Relaxed structures: P-3m1 SnSe2(0001) on F-43m GaAs(111)B

4 cells of SnSe2(0001) on 4 of GaAs(111)B, with [2-1-10] along [10-1]; the film is strained by +4.2% and +4.2% in the plane and −4.2% along its normal. The learned potential PET-MAD placed the film on the substrate, for up to three pairs of terminations. DFT then relaxed up to 6 Å on each side of the interface, with the rest of the substrate held and the rest of the film rigid, and the same atoms of each slab alone.

The interface (28 As, 28 Ga, 32 Se and 16 Sn atoms), relaxed in r2SCAN+rVV10:
104
Lattice="7.9899 0 0 -3.9949 6.9194 0 0 0 57.6" pbc="T T F"
Ga 3.992 2.481 6.945
Ga -2.154 5.673 6.945
Ga 2.153 5.671 6.941
As -0.003 0.291 7.029
As -1.746 3.308 7.027
As 1.741 3.31 7.026
As 0 6.915 7.089
Ga 0.002 0.004 9.51
Ga -1.991 3.454 9.51
Ga 1.993 3.455 9.507
Ga 0.003 6.918 9.585
As 1.993 1.155 10.374
As 6.001 1.155 10.375
As 0.002 4.604 10.374
As 3.996 4.611 10.364
Ga 1.998 1.153 12.811
Ga 5.992 1.153 12.811
Ga 0 4.613 12.811
Ga 3.995 4.613 12.811
As 0 2.307 13.627
As 3.995 2.307 13.627
As -1.998 5.766 13.627
As 1.998 5.766 13.627
Ga 0 2.307 16.073
Ga 3.995 2.307 16.073
Ga -1.998 5.766 16.073
Ga 1.998 5.766 16.073
As 0 0 16.888
As 3.995 0 16.888
As -1.997 3.46 16.888
As 1.997 3.46 16.888
Ga 0 0 19.335
Ga 3.995 0 19.335
Ga -1.997 3.46 19.335
Ga 1.997 3.46 19.335
As 1.998 1.153 20.15
As 5.992 1.153 20.15
As 0 4.613 20.15
As 3.995 4.613 20.15
Ga 1.998 1.153 22.597
Ga 5.992 1.153 22.597
Ga 0 4.613 22.597
Ga 3.995 4.613 22.597
As -0.019 2.299 23.399
As 4.008 2.299 23.378
As -2.002 5.769 23.438
As 1.995 5.787 23.396
Ga -0.111 2.263 25.884
Ga 4.093 2.256 25.854
Ga 1.986 5.895 25.879
Ga -1.997 5.773 25.953
As 1.995 3.469 26.283
As 0.003 0.004 26.787
As 3.979 0.013 26.797
As 5.977 3.478 26.797
Ga 2.002 3.482 28.618
Se 2.008 1.266 29.629
Se 0.095 4.585 29.637
Se 3.926 4.588 29.623
Se 6 1.176 29.678
Sn -0.009 2.316 31.274
Sn 4.036 2.313 31.266
Sn 2.011 5.814 31.273
Sn -1.997 5.796 31.567
Se 2.033 3.471 32.772
Se 4.09 0.07 32.856
Se 7.907 0.078 32.87
Se 6.005 3.388 32.857
Se 2.004 1.185 35.77
Se 5.999 1.185 35.77
Se 0.006 4.644 35.77
Se 4.001 4.644 35.77
Sn 0.005 2.338 37.292
Sn 4 2.338 37.292
Sn -1.992 5.798 37.292
Sn 2.003 5.798 37.292
Se 0.005 0.032 38.814
Se 4 0.032 38.814
Se -1.993 3.492 38.814
Se 2.002 3.492 38.814
Se 2.004 1.185 41.728
Se 5.999 1.185 41.728
Se 0.006 4.644 41.728
Se 4.001 4.644 41.728
Sn 0.005 2.338 43.249
Sn 4 2.338 43.249
Sn -1.992 5.798 43.249
Sn 2.003 5.798 43.249
Se 0.005 0.032 44.772
Se 4 0.032 44.772
Se -1.993 3.492 44.772
Se 2.002 3.492 44.772
Se 2.019 1.2 47.668
Se 6.014 1.2 47.668
Se 0.021 4.66 47.668
Se 4.016 4.66 47.668
Sn 0.019 2.349 49.191
Sn 4.014 2.349 49.191
Sn -1.978 5.809 49.191
Sn 2.017 5.809 49.191
Se 0.016 0.045 50.705
Se 4.011 0.045 50.705
Se -1.981 3.505 50.705
Se 2.014 3.505 50.705

The strained slab of P-3m1 SnSe2(0001) alone (32 Se and 16 Sn atoms), relaxed in r2SCAN+rVV10:
48
Lattice="7.9899 0 0 -3.9949 6.9194 0 0 0 34.56" pbc="T T F"
Se 1.987 1.215 6.849
Se 5.98 1.216 6.849
Se -0.012 4.675 6.848
Se 3.984 4.675 6.849
Sn -0.005 2.365 8.369
Sn 3.99 2.366 8.37
Sn -2.003 5.825 8.369
Sn 1.992 5.825 8.368
Se -0.001 0.056 9.892
Se 3.995 0.056 9.892
Se -1.998 3.516 9.892
Se 1.996 3.517 9.891
Se 1.993 1.213 12.772
Se 5.988 1.213 12.772
Se -0.004 4.673 12.772
Se 3.991 4.673 12.772
Sn -0.005 2.366 14.293
Sn 3.99 2.366 14.293
Sn -2.003 5.826 14.293
Sn 1.992 5.826 14.293
Se -0.006 0.06 15.815
Se 3.989 0.06 15.815
Se -2.003 3.52 15.815
Se 1.992 3.52 15.815
Se 1.993 1.213 18.729
Se 5.988 1.213 18.729
Se -0.004 4.673 18.729
Se 3.991 4.673 18.729
Sn -0.005 2.366 20.25
Sn 3.99 2.366 20.25
Sn -2.003 5.826 20.25
Sn 1.992 5.826 20.25
Se -0.006 0.06 21.773
Se 3.989 0.06 21.773
Se -2.003 3.52 21.773
Se 1.992 3.52 21.773
Se 2.008 1.229 24.669
Se 6.003 1.229 24.669
Se 0.011 4.689 24.669
Se 4.006 4.689 24.669
Sn 0.009 2.378 26.192
Sn 4.004 2.378 26.192
Sn -1.989 5.837 26.192
Sn 2.006 5.837 26.192
Se 0.006 0.073 27.706
Se 4.001 0.073 27.706
Se -1.992 3.533 27.706
Se 2.003 3.533 27.706

The interface (28 As, 28 Ga, 32 Se and 16 Sn atoms), relaxed in r2SCAN+rVV10:
104
Lattice="7.9899 0 0 -3.9949 6.9194 0 0 0 60.48" pbc="T T F"
As -2.003 5.761 7.642
Ga -2.003 3.704 9.2
Ga -3.782 6.794 9.208
Ga -0.223 6.79 9.21
As 5.984 1.148 9.729
Ga 1.994 3.463 10.083
As 1.994 1.129 10.348
As -0.03 4.619 10.348
As 4.017 4.624 10.351
Ga 5.992 1.155 12.446
Ga 1.997 1.166 12.769
Ga 0.011 4.606 12.769
Ga 3.985 4.607 12.773
As 0 2.307 13.504
As 3.995 2.307 13.504
As -1.998 5.766 13.504
As 1.998 5.766 13.504
Ga 0 2.307 15.95
Ga 3.995 2.307 15.95
Ga -1.998 5.766 15.95
Ga 1.998 5.766 15.95
As 0 0 16.766
As 3.995 0 16.766
As -1.997 3.46 16.766
As 1.997 3.46 16.766
Ga 0 0 19.212
Ga 3.995 0 19.212
Ga -1.997 3.46 19.212
Ga 1.997 3.46 19.212
As 1.998 1.153 20.028
As 5.992 1.153 20.028
As 0 4.613 20.028
As 3.995 4.613 20.028
Ga 1.998 1.153 22.474
Ga 5.992 1.153 22.474
Ga 0 4.613 22.474
Ga 3.995 4.613 22.474
As 0 2.307 23.289
As 3.995 2.307 23.289
As -1.998 5.766 23.289
As 1.998 5.766 23.289
Ga -0.023 2.323 25.724
Ga -1.994 5.768 25.73
Ga 1.973 5.784 25.725
Ga 4.006 2.296 25.777
As 7.979 0.01 26.543
As 1.984 3.471 26.529
As -1.993 3.481 26.604
As -0.014 6.903 26.619
Ga 1.683 3.638 28.97
Ga -3.877 6.848 29.006
Ga -1.499 3.572 29.079
Ga 0.153 6.418 29.107
As 6.051 1.123 29.635
As 2.144 1.155 29.628
As 4.062 4.484 29.637
Se -0.342 4.893 31.855
Se 1.752 1.298 31.997
Se 5.6 1.44 31.984
Se 3.83 4.885 31.998
Sn 3.71 0.063 33.606
Sn 1.751 3.691 33.637
Sn -2.131 3.779 33.614
Sn 7.637 0.284 33.767
Se 3.871 2.444 34.971
Se -0.268 2.605 35.213
Se -2.213 5.965 35.169
Se 1.659 5.965 35.21
Se 1.696 1.394 38.057
Se 5.691 1.394 38.057
Se -0.302 4.854 38.057
Se 3.693 4.854 38.057
Sn 3.693 0.24 39.578
Sn 7.688 0.24 39.578
Sn 1.695 3.7 39.578
Sn 5.69 3.7 39.578
Se -0.303 2.546 41.101
Se 3.692 2.546 41.101
Se -2.3 6.006 41.101
Se 1.694 6.006 41.101
Se 1.696 1.394 44.015
Se 5.691 1.394 44.015
Se -0.302 4.854 44.015
Se 3.693 4.854 44.015
Sn 3.693 0.24 45.536
Sn 7.688 0.24 45.536
Sn 1.695 3.7 45.536
Sn 5.69 3.7 45.536
Se -0.303 2.546 47.058
Se 3.692 2.546 47.058
Se -2.3 6.006 47.058
Se 1.694 6.006 47.058
Se 1.69 1.415 49.954
Se 5.685 1.415 49.954
Se -0.308 4.875 49.954
Se 3.687 4.875 49.954
Sn 3.69 0.258 51.477
Sn 7.685 0.258 51.477
Sn 1.692 3.718 51.477
Sn 5.687 3.718 51.477
Se -0.309 2.563 52.991
Se 3.686 2.563 52.991
Se -2.306 6.023 52.991
Se 1.689 6.023 52.991
